Relaxed crystal structures

HfP2O6F2 (P-3m1), relaxed in r2SCAN+rVV10:
{"group": "P-3m1", "cell": {"a": 5.431, "c": 5.721}, "sites": [["Hf", "1a", 0, 0, 0], ["P", "2d", "1/3", "2/3", 0.275], ["O", "6i", 0.1788, 0.8212, 0.2051], ["F", "2d", "1/3", "2/3", 0.5457]]}
